Relaxed structures: PF3

Hydrostatic pressure was applied to PF3. The atoms and the lattice relaxed at each pressure.

PF3 (P63), unstable to distortion according to a learned potential, relaxed in rev-vdW-DF2 (Quantum ESPRESSO):
{"group": "P6_3", "cell": {"a": 5.882, "c": 4.847}, "sites": [["F", "6c", 0.1677, 0.397, 0.1414], ["P", "2b", "1/3", "2/3", 0.9723]]}

PF3 (P63), at 1 GPa, relaxed in rev-vdW-DF2 (Quantum ESPRESSO):
{"group": "P6_3", "cell": {"a": 5.533, "c": 4.76}, "sites": [["F", "6c", 0.1879, 0.3782, 0.1426], ["P", "2b", "1/3", "2/3", 0.9689]]}

PF3 (P63), at 1 GPa, relaxed in r2SCAN+D3(BJ) (VASP) (doubtful):
{"group": "P6_3", "cell": {"a": 5.52, "c": 4.477}, "sites": [["F", "6c", 0.1908, 0.3821, 0.1443], ["P", "2b", "1/3", "2/3", 0.9638]]}

PF3 (P63), at 2 GPa, relaxed in rev-vdW-DF2 (Quantum ESPRESSO):
{"group": "P6_3", "cell": {"a": 5.43, "c": 4.607}, "sites": [["F", "6c", 0.1857, 0.3734, 0.1443], ["P", "2b", "1/3", "2/3", 0.9638]]}

PF3 (started in P63), at 2 GPa, relaxed in r2SCAN+D3(BJ) (VASP) (doubtful):
{"group": "P6_3mc", "cell": {"a": 5.41, "c": 4.407}, "sites": [["F", "6c", 0.1883, 0.3767, 0.1452], ["P", "2b", "1/3", "2/3", 0.961]]}

PF3 (P63), at 3 GPa, relaxed in rev-vdW-DF2 (Quantum ESPRESSO):
{"group": "P6_3", "cell": {"a": 5.355, "c": 4.506}, "sites": [["F", "6c", 0.1844, 0.3698, 0.1455], ["P", "2b", "1/3", "2/3", 0.9601]]}

PF3 (started in P63), at 3 GPa, relaxed in r2SCAN+D3(BJ) (VASP) (doubtful):
{"group": "P6_3mc", "cell": {"a": 5.337, "c": 4.342}, "sites": [["F", "6c", 0.1866, 0.3731, 0.146], ["P", "2b", "1/3", "2/3", 0.9585]]}

PF3 (P63), at 4 GPa, relaxed in rev-vdW-DF2 (Quantum ESPRESSO):
{"group": "P6_3", "cell": {"a": 5.299, "c": 4.428}, "sites": [["F", "6c", 0.1833, 0.3672, 0.1465], ["P", "2b", "1/3", "2/3", 0.9571]]}

PF3 (started in P63), at 4 GPa, relaxed in r2SCAN+D3(BJ) (VASP) (doubtful):
{"group": "P6_3mc", "cell": {"a": 5.279, "c": 4.29}, "sites": [["F", "6c", 0.1852, 0.3703, 0.1468], ["P", "2b", "1/3", "2/3", 0.9563]]}
